Relaxed structures from a DFT study of these cases:
- MoO2Cl2 adsorbed on a full inhibitor layer of pinacolborane (bound by HBpin + H* → BC6H12O2* + H2; 2.8 per nm²) on amorphous SiO2 with 4.1 OH per nm²
- the reaction O-[C6H12BO2]* + MoO2Cl2 → O-MoOCl2(O[C6H12BO2])* at a full inhibitor layer of pinacolborane (bound by HBpin + H* → BC6H12O2* + H2; 2.8 per nm²) on amorphous SiO2 with 4.1 OH per nm²
- the reaction O-H* + MoO2Cl2 → O-MoO2Cl* + HCl at a full inhibitor layer of pinacolborane (bound by HBpin + H* → BC6H12O2* + H2; 2.8 per nm²) on amorphous SiO2 with 4.1 OH per nm²
- MoO2Cl2 adsorbed on a full inhibitor layer of pinacolborane (bound by HBpin + H* → BC6H12O2* + H2; 2.8 per nm²), less one molecule per cell, on amorphous SiO2 with 4.1 OH per nm²
- the reaction O-H* + MoO2Cl2 → O-MoO2Cl* + HCl at a full inhibitor layer of pinacolborane (bound by HBpin + H* → BC6H12O2* + H2; 2.8 per nm²), less one molecule per cell, on amorphous SiO2 with 4.1 OH per nm²
- the reaction O-[C6H12BO2]* + MoO2Cl2 → O-MoOCl2(O[C6H12BO2])* at a full inhibitor layer of pinacolborane (bound by HBpin + H* → BC6H12O2* + H2; 2.8 per nm²), less one molecule per cell, on amorphous SiO2 with 4.1 OH per nm²

They can include metastable forms and reference structures, such as a clean host or a free molecule. Learned potentials proposed many of the starting structures, and made any amorphous part.

A slab (B3C18ClH44MoO68Si29), relaxed in r2SCAN+rVV10 with the first 34 atoms held:
164
Lattice="12.0481 0 0 -0.1842 12.0409 0 0 0 27.5" pbc="T T F"
H 6.495 8.504 6
H 1.397 2.37 6.221
H 5.891 4.253 6.189
H 11.44 11.547 6.235
O 0.269 11.591 6.618
O 0.771 2.226 6.933
O 8.161 3.645 7.092
H 10.633 4.226 7.212
Si 6.606 3.958 7.436
Si 6.571 8.685 7.449
Si 0.771 0.764 7.654
O 7.192 10.182 7.743
H 2.94 4.14 7.884
Si 9.444 3.98 8.027
O 5.941 2.668 8.148
O 7.549 7.546 8.092
O 5.076 8.57 8.086
O 2.237 0.405 8.21
O 6.488 5.182 8.481
O 9.145 0.083 8.704
O 11.695 0.874 8.784
O 9.067 5.368 8.81
O 3.884 10.753 8.875
O 9.703 2.679 8.951
Si 7.654 6.183 8.968
Si 7.948 10.878 9
Si 3.326 0.06 9.347
Si 10.2 1.178 9.301
Si 4.285 9.267 9.312
O 8.806 9.659 9.647
O 2.968 8.441 9.835
O 6.863 11.426 10.101
O 5.329 9.28 10.562
O 2.308 11.819 10.685
Si 3.026 4.305 9.319
O 3.059 5.899 9.449
O 4.472 1.158 9.656
Si 5.361 2.508 9.665
O 4.379 3.736 9.996
O 1.789 3.612 10.103
O 7.311 6.451 10.52
Si 2.853 7.018 10.565
O 6.525 2.594 10.801
O 10.339 1.117 10.904
O 1.398 6.754 11.234
Si 9.159 9.476 11.23
O 11.713 3.315 11.505
Si 1.283 3.335 11.615
O 4.121 7.039 11.592
O 10.612 10.064 11.55
Si 7.075 11.514 11.706
O 9.011 3.194 11.77
O 8.994 7.964 11.75
Si 10.437 2.407 11.893
Si 4.971 8.398 11.924
Si 7.589 2.438 12.016
Si 7.662 7.053 11.971
Si 1.986 0.296 12.123
O 7.968 0.863 12.084
O 8.095 10.331 12.109
O 1.934 1.933 12.153
O 0.298 11.835 12.361
O 6.406 7.945 12.523
O 1.713 4.577 12.593
Si 1.19 6.128 12.727
O 5.804 11.392 12.698
Si 11.37 10.66 12.846
O 4.006 9.275 12.874
O 7.986 5.901 13.04
O 11.735 6.096 13.348
O 2.726 11.627 13.253
O 10.735 1.897 13.387
O 0.153 9.407 13.423
O 7.042 2.791 13.499
O 1.928 7.285 13.614
O 10.335 11.347 13.92
Si 3.361 10.296 13.956
H 3.739 3.937 14.116
H 7.721 10.068 14.062
Si 1.123 8.497 14.353
Si 5.933 11.35 14.353
Si 10.281 0.821 14.487
H 1.883 2.515 14.45
Si 8.473 5.785 14.582
O 9.031 4.278 14.79
H 4.364 5.455 14.777
O 7.207 10.459 14.778
O 8.78 1.206 14.942
Si 7.334 1.965 14.886
Si 11.277 6.482 14.879
O 9.708 6.828 14.856
O 2.262 9.521 14.876
O 4.544 10.77 14.932
O 6.221 0.795 14.952
C 4.056 4.438 15.028
H 3.371 1.8 15.091
C 2.353 2.102 15.34
H 4.928 3.928 15.439
O 0.112 7.76 15.398
O 1.792 5.163 15.482
O 7.247 6.215 15.539
H 1.799 1.212 15.643
H 9.459 4.112 15.644
O 11.265 1.028 15.786
O 11.512 5.194 15.865
B 0.679 4.605 16.035
C 2.95 4.498 16.06
O 7.055 2.918 16.152
C 2.351 3.11 16.468
H 8.724 9.427 16.541
B 7.24 7.056 16.614
O 0.915 3.44 16.737
O 6.299 8.035 16.766
H 3.586 6.358 16.889
C 3.383 5.348 17.247
H 6.859 10.621 17.178
O 10.004 3.134 17.373
Mo 10.892 1.698 17.5
H 4.093 2.496 17.48
B 6.945 2.848 17.505
O 8.194 7.028 17.602
H 10.026 8.838 17.586
C 9.024 9.27 17.578
C 3.021 2.532 17.688
H 4.297 4.96 17.698
H 5.227 10.323 17.799
H 2.683 1.516 17.885
H 2.599 5.4 18.008
C 6.29 10.146 17.973
O 9.799 0.569 18.078
C 6.567 8.661 18.054
H 9.057 10.24 18.074
O 6.481 3.908 18.244
O 7.253 1.745 18.252
C 8.076 8.311 18.285
H 2.86 3.137 18.577
H 4.609 8.116 18.716
H 6.571 10.619 18.917
H 5.849 6.92 19.112
C 5.639 7.989 19.055
Cl 0.264 1.737 19.284
H 4.781 1.706 19.301
H 8.912 3.906 19.349
C 6.902 2.033 19.633
C 6.785 3.603 19.637
H 5.7 0.265 19.724
H 7.993 5.356 19.695
C 8.475 8.153 19.737
H 9.519 7.841 19.797
C 5.586 1.329 19.927
C 8.097 4.304 19.952
H 5.733 8.427 20.05
H 4.694 3.789 20.19
H 8.966 1.886 20.302
H 7.864 7.417 20.255
H 8.378 9.11 20.255
H 8.031 0.399 20.433
C 7.985 1.483 20.541
C 5.672 4.143 20.513
H 5.672 5.233 20.479
H 5.298 1.452 20.972
H 8.355 4.214 21.008
H 7.755 1.716 21.583
H 5.827 3.84 21.55

A slab (B3C18H45O66Si29), relaxed in r2SCAN+rVV10 with the first 34 atoms held:
161
Lattice="12.0481 0 0 -0.1842 12.0409 0 0 0 30" pbc="T T F"
H 6.495 8.504 6
H 1.397 2.37 6.221
H 5.891 4.253 6.189
H 11.44 11.547 6.235
O 0.269 11.591 6.618
O 0.771 2.226 6.933
O 8.161 3.645 7.092
H 10.633 4.226 7.212
Si 6.606 3.958 7.436
Si 6.571 8.685 7.449
Si 0.771 0.764 7.654
O 7.192 10.182 7.744
H 2.94 4.14 7.884
Si 9.444 3.98 8.027
O 5.941 2.668 8.148
O 7.549 7.546 8.092
O 5.076 8.57 8.086
O 2.237 0.405 8.21
O 6.488 5.182 8.481
O 9.145 0.083 8.704
O 11.695 0.874 8.784
O 9.067 5.368 8.81
O 3.884 10.753 8.875
O 9.703 2.679 8.951
Si 7.654 6.183 8.968
Si 7.948 10.878 9.001
Si 3.326 0.06 9.346
Si 10.2 1.178 9.301
Si 4.285 9.267 9.312
O 8.806 9.659 9.647
O 2.968 8.441 9.835
O 6.863 11.426 10.101
O 5.329 9.28 10.562
O 2.308 11.819 10.685
Si 3.016 4.305 9.325
O 3.036 5.901 9.45
O 4.468 1.163 9.657
Si 5.358 2.513 9.661
O 4.374 3.741 9.99
O 1.792 3.627 10.146
O 7.316 6.449 10.525
Si 2.859 7.02 10.569
O 6.526 2.621 10.786
O 10.337 1.107 10.904
Si 9.188 9.482 11.222
O 1.412 6.771 11.265
O 11.713 3.301 11.531
O 10.665 10.023 11.515
O 4.134 7.033 11.584
Si 1.28 3.327 11.653
O 9.013 7.965 11.732
Si 7.097 11.49 11.711
O 9.02 3.187 11.761
Si 10.436 2.385 11.909
Si 4.981 8.395 11.919
Si 7.588 2.447 11.995
Si 7.68 7.072 11.965
Si 1.987 0.292 12.125
O 7.932 0.872 12.077
O 8.156 10.355 12.091
O 1.939 1.929 12.186
O 0.31 11.816 12.361
O 6.412 7.942 12.525
O 1.688 4.572 12.654
Si 1.178 6.128 12.738
O 5.84 11.312 12.716
Si 11.388 10.625 12.829
O 3.996 9.252 12.874
O 8.024 5.934 13.05
O 2.738 11.622 13.249
O 11.714 6.135 13.349
O 10.725 1.864 13.395
O 0.202 9.371 13.387
O 7.05 2.822 13.48
O 1.934 7.21 13.7
Si 3.359 10.289 13.941
O 10.342 11.288 13.889
Si 1.139 8.484 14.363
Si 5.941 11.319 14.367
Si 10.296 0.753 14.49
H 2.377 2.899 14.592
Si 8.51 5.781 14.579
Si 7.354 1.927 14.816
O 9.076 4.278 14.763
O 6.197 0.802 14.868
O 8.761 1.122 14.874
Si 11.302 6.496 14.897
O 9.724 6.817 14.948
O 2.278 9.506 14.881
O 7.181 10.459 14.904
O 4.534 10.749 14.936
H 1.737 1.348 15.159
H 7.003 9.593 15.313
H 3.437 1.755 15.428
C 2.425 2.162 15.392
H 4.176 4.135 15.368
O 0.114 7.784 15.42
H 9.449 4.08 15.636
O 7.283 6.149 15.564
O 11.261 0.868 15.78
O 11.601 5.206 15.843
H 11.576 1.752 16.034
O 7.138 2.805 16.155
B 0.668 4.536 16.23
O 1.91 5.093 16.317
O 6.544 8.275 16.426
C 4.164 4.203 16.456
O 0.624 3.207 16.597
B 6.923 6.956 16.58
C 2.03 2.772 16.723
H 4.628 5.146 16.746
H 4.071 9.029 16.757
H 4.778 3.397 16.86
C 2.759 4.126 17.009
B 7.772 2.87 17.345
H 5.645 10.787 17.305
H 4.233 7.401 17.425
H 1.578 0.845 17.538
O 9.05 3.362 17.491
C 4.459 8.456 17.596
C 5.957 8.695 17.707
C 2.121 1.745 17.831
H 7.299 10.4 17.795
O 6.86 6.533 17.884
H 3.166 1.474 17.995
C 6.25 10.161 17.96
H 11.177 1.981 18.196
H 8.648 8.478 18.247
H 9.747 0.971 18.388
O 7.203 2.456 18.519
C 2.74 4.513 18.481
H 3.943 8.781 18.5
H 3.058 5.552 18.569
C 6.663 7.723 18.701
C 10.303 1.805 18.818
H 1.703 2.116 18.766
H 11.21 4.296 18.776
C 9.464 3.071 18.862
H 1.738 4.425 18.905
H 5.989 10.411 18.991
H 3.424 3.89 19.06
C 8.048 8.202 19.116
H 9.754 5.181 19.247
C 10.289 4.24 19.358
H 7.482 4.933 19.395
C 8.086 2.869 19.596
H 4.929 6.825 19.63
H 8.555 7.392 19.642
H 10.641 1.528 19.818
H 7.988 9.062 19.784
C 5.829 7.367 19.914
H 8.349 0.813 20.227
C 7.515 4.159 20.16
H 10.557 4.104 20.409
H 5.539 8.273 20.45
H 6.494 3.973 20.497
H 6.407 6.742 20.596
C 8.086 1.78 20.651
H 8.101 4.515 21.01
H 7.09 1.705 21.089
H 8.792 2.018 21.449

A slab (B3C18Cl2H45MoO68Si29), relaxed in r2SCAN+rVV10 with the first 34 atoms held:
166
Lattice="12.0481 0 0 -0.1842 12.0409 0 0 0 27.5" pbc="T T F"
H 6.495 8.504 6
H 1.397 2.37 6.221
H 5.891 4.253 6.189
H 11.44 11.547 6.235
O 0.269 11.591 6.618
O 0.771 2.226 6.933
O 8.161 3.645 7.092
H 10.633 4.226 7.212
Si 6.606 3.958 7.436
Si 6.571 8.685 7.449
Si 0.771 0.764 7.654
O 7.192 10.182 7.743
H 2.94 4.14 7.884
Si 9.444 3.98 8.027
O 5.941 2.668 8.148
O 7.549 7.546 8.092
O 5.076 8.57 8.086
O 2.237 0.405 8.21
O 6.488 5.182 8.481
O 9.145 0.083 8.704
O 11.695 0.874 8.784
O 9.067 5.368 8.81
O 3.884 10.753 8.875
O 9.703 2.679 8.951
Si 7.654 6.183 8.968
Si 7.948 10.878 9
Si 3.326 0.06 9.347
Si 10.2 1.178 9.301
Si 4.285 9.267 9.312
O 8.806 9.659 9.647
O 2.968 8.441 9.835
O 6.863 11.426 10.101
O 5.329 9.28 10.562
O 2.308 11.819 10.685
Si 2.999 4.309 9.334
O 2.992 5.903 9.496
O 4.472 1.165 9.665
Si 5.359 2.522 9.667
O 4.365 3.745 9.986
O 1.775 3.629 10.155
O 7.297 6.472 10.513
Si 2.844 7.036 10.607
O 6.529 2.655 10.801
O 10.363 1.107 10.902
Si 9.22 9.471 11.203
O 1.423 6.8 11.368
O 10.719 9.995 11.402
O 11.738 3.29 11.616
O 4.133 7.053 11.607
Si 1.306 3.339 11.68
O 9.02 7.959 11.722
Si 7.13 11.473 11.716
O 9.058 3.168 11.798
Si 4.98 8.416 11.926
O 7.949 0.869 12.014
Si 10.469 2.347 11.953
Si 7.614 2.441 11.989
Si 7.666 7.093 11.951
Si 2.02 0.323 12.12
O 8.221 10.367 12.088
O 1.991 1.949 12.189
O 0.342 11.839 12.332
O 6.418 7.985 12.523
O 1.752 4.574 12.672
Si 11.478 10.572 12.702
Si 1.232 6.113 12.837
O 5.938 11.281 12.803
O 3.997 9.291 12.866
O 7.948 5.93 13.023
O 0.382 9.328 13.124
O 2.796 11.691 13.241
O 10.757 1.752 13.418
O 7.11 2.749 13.508
O 11.8 6.056 13.524
O 1.993 7.194 13.807
O 10.424 11.132 13.802
Si 3.38 10.344 13.929
Si 1.186 8.544 14.287
Si 10.336 0.569 14.447
Si 8.542 5.833 14.52
Si 5.987 11.256 14.458
O 8.774 0.88 14.741
O 9.299 4.419 14.721
O 9.671 7.001 14.701
Si 7.448 1.805 14.796
H 3.018 1.929 14.824
O 2.26 9.601 14.845
H 1.281 1.593 14.878
Si 11.233 6.697 14.922
O 6.249 0.745 14.983
O 4.539 10.746 14.961
O 7.144 10.325 15.066
H 1.872 3.237 15.162
C 2.083 2.178 15.327
O 0.043 8.028 15.31
H 8.963 3.881 15.451
H 6.898 9.489 15.499
O 7.388 6.024 15.614
O 11.235 0.565 15.778
H 3.972 3.882 15.905
O 7.535 2.766 16.102
O 11.441 5.724 16.228
H 11.399 1.339 16.334
H 3.864 8.566 16.259
H 4.879 2.452 16.428
H 1.523 11.831 16.448
B 6.762 6.645 16.633
O 6.356 7.963 16.601
H 3.43 0.123 16.682
H 3.936 6.843 16.664
C 2.163 1.849 16.805
C 4.295 3.306 16.773
C 2.424 0.377 17.023
C 4.012 7.856 17.068
O 0.843 2.182 17.381
B 7.867 2.359 17.371
H 4.948 3.928 17.384
H 5.141 10.226 17.498
C 3.118 2.816 17.583
C 5.375 8.103 17.688
O 9.17 2.218 17.764
B 0.968 3.458 17.85
O 6.407 5.986 17.778
Cl 9.917 7.656 17.771
H 3.211 7.994 17.795
O 2.233 3.952 17.88
H 8.184 11.724 17.955
H 9.941 11.86 18.027
H 2.329 0.103 18.073
Mo 11.508 5.991 18.092
O 11.919 4.18 18.247
C 5.475 9.506 18.248
O 6.943 2.038 18.321
O 0.86 6.843 18.338
H 6.5 9.744 18.531
C 9.023 12.014 18.594
H 3.936 5.839 18.707
C 5.801 6.962 18.676
H 4.292 1.453 18.777
C 3.573 2.26 18.922
C 9.112 1.437 19.005
H 4.833 9.609 19.125
H 7.694 7.9 19.186
H 11.207 1.52 19.422
C 4.644 6.297 19.396
H 2.729 1.892 19.509
H 4.068 3.056 19.479
H 9.038 11.36 19.468
C 7.699 1.823 19.553
H 8.189 3.93 19.726
C 6.865 7.39 19.674
H 6.666 11.886 19.757
C 10.272 1.826 19.893
H 4.109 7.025 20.01
H 10.308 2.901 20.062
H 5.034 5.521 20.057
Cl 10.587 5.8 20.218
H 7.262 6.502 20.169
C 7.694 3.147 20.302
C 7.014 0.739 20.356
H 6.442 8.049 20.434
H 6.659 3.449 20.471
H 6.047 1.1 20.71
H 10.191 1.317 20.856
H 7.616 0.474 21.228
H 8.193 3.059 21.268

A slab (B3C18Cl2H45MoO68Si29), relaxed in r2SCAN+rVV10 with the first 34 atoms held:
166
Lattice="12.0481 0 0 -0.1842 12.0409 0 0 0 27.5" pbc="T T F"
H 6.495 8.504 6
H 1.397 2.37 6.221
H 5.891 4.253 6.189
H 11.44 11.547 6.235
O 0.269 11.591 6.618
O 0.771 2.226 6.933
O 8.161 3.645 7.092
H 10.633 4.226 7.212
Si 6.606 3.958 7.436
Si 6.571 8.685 7.449
Si 0.771 0.764 7.654
O 7.192 10.182 7.743
H 2.94 4.14 7.884
Si 9.444 3.98 8.027
O 5.941 2.668 8.148
O 7.549 7.546 8.092
O 5.076 8.57 8.086
O 2.237 0.405 8.21
O 6.488 5.182 8.481
O 9.145 0.083 8.704
O 11.695 0.874 8.784
O 9.067 5.368 8.81
O 3.884 10.753 8.875
O 9.703 2.679 8.951
Si 7.654 6.183 8.968
Si 7.948 10.878 9
Si 3.326 0.06 9.347
Si 10.2 1.178 9.301
Si 4.285 9.267 9.312
O 8.806 9.659 9.647
O 2.968 8.441 9.835
O 6.863 11.426 10.101
O 5.329 9.28 10.562
O 2.308 11.819 10.685
Si 2.998 4.308 9.334
O 2.991 5.901 9.49
O 4.473 1.166 9.666
Si 5.361 2.523 9.67
O 4.366 3.746 9.986
O 1.778 3.625 10.16
O 7.304 6.455 10.519
Si 2.844 7.034 10.603
O 6.525 2.662 10.815
O 10.347 1.094 10.904
Si 9.224 9.471 11.201
O 1.421 6.797 11.359
O 10.728 9.985 11.4
O 11.741 3.261 11.617
O 4.134 7.047 11.601
Si 1.308 3.329 11.684
O 9.018 7.96 11.713
Si 7.127 11.469 11.714
O 9.062 3.165 11.803
Si 4.978 8.413 11.922
O 7.919 0.873 12.043
Si 10.465 2.329 11.956
Si 7.613 2.451 12.004
Si 7.665 7.093 11.952
Si 2.019 0.317 12.122
O 8.236 10.381 12.085
O 2.002 1.945 12.197
O 0.332 11.85 12.326
O 6.419 7.992 12.508
O 1.731 4.571 12.677
Si 11.478 10.574 12.7
Si 1.215 6.114 12.827
O 5.926 11.244 12.779
O 3.985 9.277 12.863
O 7.948 5.96 13.058
O 0.395 9.343 13.13
O 2.782 11.67 13.243
O 10.728 1.752 13.433
O 7.151 2.78 13.537
O 11.774 6.075 13.496
O 1.982 7.185 13.8
O 10.411 11.131 13.789
Si 3.375 10.327 13.933
Si 1.188 8.54 14.288
Si 5.973 11.245 14.431
Si 10.32 0.556 14.458
Si 8.376 6.105 14.617
O 9.674 7.087 14.682
O 8.76 0.87 14.772
Si 7.432 1.784 14.799
O 6.211 0.746 14.917
H 1.296 1.488 14.897
H 3.031 1.84 14.872
Si 11.216 6.721 14.896
O 2.27 9.579 14.86
O 7.138 10.327 15.037
O 4.533 10.738 14.959
H 1.867 3.14 15.177
O 8.875 4.724 15.258
O 0.046 8.03 15.31
C 2.085 2.085 15.355
O 7.149 6.795 15.394
H 8.246 4.095 15.646
H 6.849 9.642 15.669
O 11.225 0.527 15.782
H 3.945 3.811 15.962
O 7.427 2.696 16.151
O 11.42 5.714 16.174
H 11.398 1.286 16.357
H 4.848 2.387 16.509
H 1.521 11.742 16.494
B 6.565 7.098 16.569
H 3.422 0.053 16.739
C 2.138 1.768 16.838
C 4.254 3.241 16.837
H 3.71 7.414 16.793
O 6.181 8.391 16.85
H 3.684 9.181 16.858
C 2.411 0.3 17.071
O 0.804 2.093 17.385
B 7.802 2.267 17.405
C 3.86 8.281 17.442
H 4.893 3.871 17.455
O 6.237 6.203 17.548
C 3.064 2.752 17.627
O 9.107 2.066 17.751
B 0.902 3.379 17.829
Cl 9.853 7.59 17.758
O 2.163 3.883 17.889
Mo 11.445 5.917 18.041
C 5.273 8.318 17.997
H 8.026 11.609 18.031
H 9.789 11.686 18.023
H 2.309 0.033 18.123
O 11.832 4.099 18.166
H 3.121 8.236 18.243
O 0.798 6.754 18.328
H 5.184 10.438 18.268
O 6.897 2 18.39
H 3.804 5.912 18.557
C 8.902 11.881 18.627
C 5.705 6.968 18.674
C 5.483 9.557 18.84
H 4.223 1.413 18.865
C 9.062 1.315 19.009
C 3.491 2.212 18.982
H 6.528 9.666 19.128
H 11.173 1.326 19.349
C 4.562 6.184 19.288
H 7.656 7.716 19.274
H 3.959 3.019 19.547
H 8.934 11.244 19.512
H 2.636 1.839 19.55
C 7.688 1.771 19.6
H 8.276 3.855 19.713
H 4.958 5.267 19.729
C 6.831 7.133 19.681
H 4.87 9.515 19.743
C 10.268 1.678 19.846
H 7.217 6.148 19.946
H 6.588 11.875 19.883
H 10.35 2.755 19.987
H 4.088 6.762 20.084
Cl 10.524 5.695 20.172
C 7.766 3.107 20.321
C 6.987 0.736 20.451
H 6.751 3.457 20.521
H 6.472 7.618 20.591
H 6.045 1.142 20.824
H 10.204 1.195 20.824
H 7.606 0.471 21.311
H 8.296 3.019 21.271
